Relaxed structures: amorphous C70B30 at 2.504 g/cm³

A learned potential made each cell by melting and quenching, and DFT then relaxed it at 0 K.

A cell of the glass, at a fixed density (30 B and 70 C atoms), relaxed in r2SCAN+rVV10:
100
Lattice="9.176 0 0 0 9.176 0 0 0 9.176" pbc="T T T"
C 4.166 3.11 0.178
B 3.452 0.255 0.276
B 2.434 6.258 0.316
B 0.047 5.735 0.357
C 5.795 8.513 0.43
C 0.538 0.105 0.471
B 6.481 1.854 0.629
C 3.874 6.013 0.745
C 1.059 6.888 0.829
B 8.886 3.446 0.898
C 8.287 9.062 0.853
C 5.015 2.291 1.029
B 6.619 5.073 0.979
C 8.175 4.853 1.221
C 7.579 1.133 1.654
C 3.157 0.285 1.794
B 1.486 0.446 1.94
B 5.626 8.748 1.959
C 4.392 6.015 2.099
B 4.152 1.594 2.201
C 5.807 5.734 2.213
C 0.303 3.04 2.313
B 1.176 7.45 2.263
C 8.265 8.745 2.297
C 8.29 2.116 2.617
B 1.357 1.985 2.655
C 8.538 5.124 2.661
C 4.235 8.926 2.658
C 6.94 9.163 2.741
C 0.408 8.731 2.913
C 0.214 4.228 3.218
C 3.577 6.501 3.19
C 2.244 6.976 3.239
C 6.501 6.264 3.344
C 7.926 6.097 3.509
C 3.784 2.173 3.686
C 7.67 2.102 3.844
B 6.847 0.831 4.035
C 2.208 2.173 3.968
C 3.984 8.568 4.097
C 4.297 3.357 4.433
C 4.337 7.087 4.407
C 0.818 8.945 4.423
B 4.562 0.949 4.479
C 5.822 6.851 4.466
B 1.697 7.621 4.545
C 0.721 4.372 4.617
C 8.674 6.657 4.566
C 1.857 0.886 4.83
C 1.967 3.471 4.907
C 7.612 2.924 5.026
B 0.82 5.883 4.975
C 3.223 0.164 5.104
C 3.304 4.101 5.058
C 5.937 0.976 5.283
C 5.424 3.479 5.269
B 3.469 6.328 5.51
C 8.136 7.715 5.469
C 8.928 8.951 5.532
B 8.413 4.07 5.554
B 6.54 7.739 5.62
C 6.282 2.412 5.739
C 1.99 6.736 5.74
B 6.198 5.946 5.752
C 1.316 1.36 6.191
C 5.385 4.687 6.161
C 3.873 4.999 6.184
B 1.865 2.798 6.357
C 6.01 9.035 6.435
C 3.485 0.03 6.515
C 9.122 0.878 6.464
C 7.699 4.938 6.731
B 7.467 6.69 6.662
B 6.495 2.748 7.238
C 1.913 6.973 7.156
C 4.672 8.907 7.168
B 2.159 0.405 7.315
C 6.391 4.296 7.364
C 2.494 3.441 7.613
C 3.219 4.773 7.581
B 6.837 0.261 7.776
B 8.438 1.711 7.763
B 8.492 5.826 7.757
C 1.58 8.175 7.797
C 2.17 5.836 8.01
B 0.964 3.73 8.096
C 0.727 5.233 8.145
C 6.902 1.718 8.27
C 7.412 6.96 8.383
C 3.079 2.547 8.616
C 5.916 4.935 8.646
C 6.101 6.372 8.593
C 2.548 1.233 8.671
C 4.594 8.666 8.66
C 0.137 2.635 8.772
B 4.342 4.634 8.864
C 7.252 8.428 8.962
B 1.045 1.396 9.092
B 4.886 7.121 9.138
C 1.079 8.069 9.079

A cell of the glass, at a fixed density (30 B and 70 C atoms), relaxed in r2SCAN+rVV10:
100
Lattice="9.176 0 0 0 9.176 0 0 0 9.176" pbc="T T T"
B 7.299 2.329 0.052
C 3.923 6.031 0.055
C 8.076 3.709 0.169
C 6.396 7.063 0.214
C 0.346 8.35 0.179
C 2.853 8.221 0.34
C 7.275 5.911 0.378
C 8.213 9.04 0.512
C 1.61 8.884 0.588
C 5.076 6.468 0.921
C 5.661 0.141 1.004
C 1.534 4.819 1.046
C 6.865 8.311 1.066
B 2.692 5.817 1.198
B 5.758 5.007 1.344
B 4.007 8.727 1.348
B 8.421 1.21 1.399
C 1.826 0.839 1.472
C 8.297 4.194 1.617
C 7.811 5.59 1.58
C 0.722 1.607 1.749
C 5.667 1.316 1.924
C 4.504 7.338 2.047
C 0.623 4.259 2.121
C 3.249 0.761 2.269
C 4.448 1.779 2.422
C 7.103 1.792 2.363
C 3.158 6.653 2.44
B 0.864 2.797 2.639
B 7.381 3.364 2.631
C 6.997 7.798 2.585
C 7.768 6.385 2.809
C 5.791 4.819 2.911
C 5.563 7.519 3.035
C 2.187 7.483 3.137
C 0.768 7.564 3.084
C 4.517 4.468 3.294
B 4.228 2.977 3.41
C 0.019 6.347 3.376
C 0.67 5.03 3.463
B 3.329 5.431 3.463
C 7.178 1.034 3.7
C 7.504 8.79 3.704
C 2.793 0.51 3.892
B 6.882 5.563 3.91
C 7.227 4.052 3.995
C 2.061 4.85 3.99
B 9.077 8.702 3.973
C 0.974 2.594 4.135
B 2.278 3.385 4.27
C 5.323 7.214 4.349
C 2.661 8.205 4.297
B 1.376 1.167 4.48
C 0.23 7.262 4.587
C 3.579 2.721 4.827
B 0.682 4.092 4.804
C 6.984 1.755 4.915
B 3.939 7.477 4.888
C 3.471 1.265 4.961
B 7.687 7.763 5.044
C 6.953 3.215 5.08
C 6.466 6.608 5.118
C 0.686 0.153 5.328
C 1.461 7.96 5.364
C 3.853 0.813 6.22
C 6.728 1.179 6.157
B 3.871 3.286 6.3
C 3.675 7.134 6.346
C 6.657 3.602 6.411
C 0.525 4.331 6.393
B 8.954 0.307 6.579
B 4.441 5.854 6.647
C 6.05 6.057 6.633
B 2.178 7.26 6.58
C 8.056 8.114 6.593
B 4.244 8.564 6.647
B 8.533 5.413 6.736
B 6.734 8.965 6.723
C 4.26 1.971 7.03
B 6.055 2.312 7.041
C 3.539 4.58 7.074
C 7.035 4.894 7.059
C 8.585 6.94 7.197
B 0.111 2.986 7.291
B 1.889 4.947 7.454
C 5.502 8.524 7.547
C 8.867 1.446 7.604
B 6.062 7.168 7.84
C 1.785 6.599 7.932
C 4.938 1.784 8.28
B 0.438 7.23 8.326
B 4.297 4.791 8.418
C 0.144 3.671 8.626
B 5.3 0.349 8.717
C 7.039 4.728 8.651
C 8.134 1.099 8.825
C 5.815 2.719 8.899
C 1.282 4.395 8.909
C 2.862 6.967 8.883
C 5.62 4.169 9.071

A cell of the glass, at a fixed density (30 B and 70 C atoms), relaxed in r2SCAN+rVV10:
100
Lattice="9.176 0 0 0 9.176 0 0 0 9.176" pbc="T T T"
B 0.923 6.212 0.083
C 6.152 8.923 0.05
B 5.277 3.314 0.156
C 7.209 6.681 0.321
C 4.401 5.555 0.359
B 3.097 8.157 0.392
C 8.515 1.655 0.472
B 7.893 4.187 0.466
C 5.618 0.939 0.591
C 3.526 6.706 0.731
C 8.972 0.332 0.903
C 6.508 7.802 0.866
C 8.526 2.884 1.109
C 7.811 5.605 1.213
C 2.45 1.189 1.264
B 1.814 3.822 1.496
C 0.222 5.979 1.498
C 5.699 3.405 1.64
C 2.756 9.069 1.674
C 4.638 5.358 1.79
C 5.698 1.103 1.976
C 3.521 6.146 2.106
C 8.878 8.808 2.148
C 1.952 2.337 2.175
B 0.355 3.102 2.237
C 0.878 4.826 2.24
C 6.149 7.929 2.25
C 5.731 4.639 2.312
B 0.419 7.342 2.329
C 6.018 2.336 2.479
B 7.02 5.574 2.677
C 5.682 9.127 2.762
B 2.778 8.285 3.084
C 8.317 0.242 3.259
B 2.581 2.949 3.331
C 6.367 6.917 3.29
C 0.18 4.304 3.398
B 2.583 6.1 3.371
C 1.535 7.283 3.453
C 6.834 2.584 3.688
B 8.218 1.794 3.82
C 8.077 4.984 3.779
B 6.679 4.151 3.928
C 5.044 0.002 4.071
B 5.003 6.88 4.182
C 3.962 8.178 4.198
C 8.201 8.492 4.352
C 7.278 7.369 4.481
C 2.734 3.729 4.585
B 0.93 3.702 4.666
C 3.079 5.23 4.668
C 0.136 2.197 4.925
B 8.121 6.021 4.918
C 4.655 5.566 4.99
B 1.183 7.57 4.968
C 5.434 0.792 5.132
B 6.434 1.939 5.092
C 5.679 4.498 5.073
B 0.923 0.902 5.21
C 0.077 8.704 5.286
B 3.155 8.367 5.616
C 2.326 0.651 5.774
C 3.083 2.997 5.826
B 6.477 7.631 5.814
B 3.529 1.578 5.969
C 0.617 4.478 6.087
C 2.729 5.797 6.124
C 2.123 7.165 6.115
B 9.01 3.113 6.174
C 8.705 5.486 6.203
C 5.679 3.873 6.329
C 4.758 0.793 6.508
C 4.316 5.869 6.467
C 6.53 2.55 6.589
B 4.932 7.364 6.597
B 8.76 8.753 6.731
C 2.593 3.475 7.013
C 1.888 4.79 6.974
C 4.154 8.639 6.957
C 4.896 4.73 7.212
B 1.876 0.54 7.291
C 7.924 2.949 7.257
B 7.268 8.024 7.263
C 5.819 1.379 7.46
C 8.044 5.482 7.481
B 1.871 7.79 7.533
C 0.33 0.533 7.748
C 6.531 0.016 7.915
B 8.562 1.758 8.113
C 7.874 4.209 8.113
C 7.485 6.693 8.119
C 3.081 8.877 8.085
C 2.537 2.867 8.303
C 1.6 5.044 8.454
C 4.864 4.619 8.615
C 0.878 7.593 8.667
C 5.383 1.902 8.796
B 2.742 1.45 8.897
C 0.302 8.841 8.956
C 2.006 3.91 9.161

A cell of the glass, at a fixed density (30 B and 70 C atoms), relaxed in r2SCAN+rVV10:
100
Lattice="9.176 0 0 0 9.176 0 0 0 9.176" pbc="T T T"
C 1.429 3.398 0.054
C 5.806 7.761 0.073
C 1.639 9.025 0.136
C 2.781 6.121 0.241
C 0.024 6.461 0.224
B 0.081 8.286 0.357
C 0.069 3.332 0.533
C 6.801 5.141 0.653
B 5.864 6.385 0.696
C 4.092 3.937 0.768
B 1.454 6.74 0.796
C 4.863 0.866 0.873
C 5.229 8.582 1.005
C 5.989 2.029 1.085
B 2.538 3.773 1.089
B 3.918 5.492 1.142
B 8.015 6.066 1.181
C 2.415 0.203 1.261
C 3.599 0.99 1.658
C 5.196 3.337 1.65
C 8.614 8.731 1.785
C 8.918 3.637 1.882
C 6.374 4.322 1.859
C 4.927 6.346 1.992
B 8.27 0.957 2.216
C 6.985 1.826 2.174
C 4.884 7.823 2.162
C 1.645 7.329 2.282
B 7.541 3.405 2.545
C 2.099 3.999 2.549
C 2.095 8.667 2.478
C 7.636 6.436 2.7
B 7.579 8.031 2.727
C 0.737 3.922 2.886
B 6.199 5.565 2.913
B 3.591 1.692 2.988
C 4.602 3.02 3.05
B 0.45 8.325 3.091
C 5.227 8.222 3.448
C 6.46 1.381 3.503
B 3.161 3.492 3.541
C 1.087 6.815 3.517
C 8.89 1.302 3.614
B 0.851 2.313 3.624
B 8.786 6.475 3.799
C 6.453 8.982 3.761
C 2.322 1.84 3.932
C 5.187 2.057 3.947
B 2.21 0.106 3.97
C 7.794 3.432 4.187
C 0.152 3.718 4.269
B 4.351 7.366 4.345
C 0.367 0.161 4.358
C 7.678 1.862 4.353
C 5.897 5.265 4.425
B 1.988 7.078 4.751
C 3.065 8.242 4.829
C 2.542 2.996 5.019
C 4.814 6.04 4.96
C 6.835 4.306 5.135
C 8.464 6.636 5.325
C 6.658 8.973 5.292
B 1.059 3.385 5.436
B 4.911 2.385 5.469
C 7.646 1.071 5.625
C 8.865 0.021 5.738
C 7.815 7.987 5.813
B 7.466 5.566 5.917
C 3.53 2.796 6.015
C 1.734 6.344 6.045
C 3.714 8.945 5.978
B 5.299 0.066 6.123
C 4.228 5.891 6.225
B 6.152 3.322 6.287
C 0.416 6.379 6.414
C 7.422 2.033 6.757
C 2.934 6.115 6.787
C 0.648 3.053 6.908
C 2.949 0.342 6.983
C 0.28 9.125 7.119
C 7.544 7.677 7.3
C 8.561 2.701 7.437
C 7.355 6.01 7.396
C 3.163 2.929 7.456
B 4.622 5.245 7.516
C 5.652 0.556 7.555
C 3.433 1.464 7.745
C 5.598 4.002 7.65
B 1.648 0.115 7.758
C 6.665 1.508 7.84
C 1.703 3.172 7.868
B 8.88 6.24 7.852
B 6.343 8.337 8.013
C 8.669 8.451 8.039
C 3.268 5.861 8.163
B 6.59 5.036 8.335
B 4.288 3.666 8.402
B 4.551 0.958 8.553
C 8.238 2.793 8.838
C 6.914 2.183 9.051
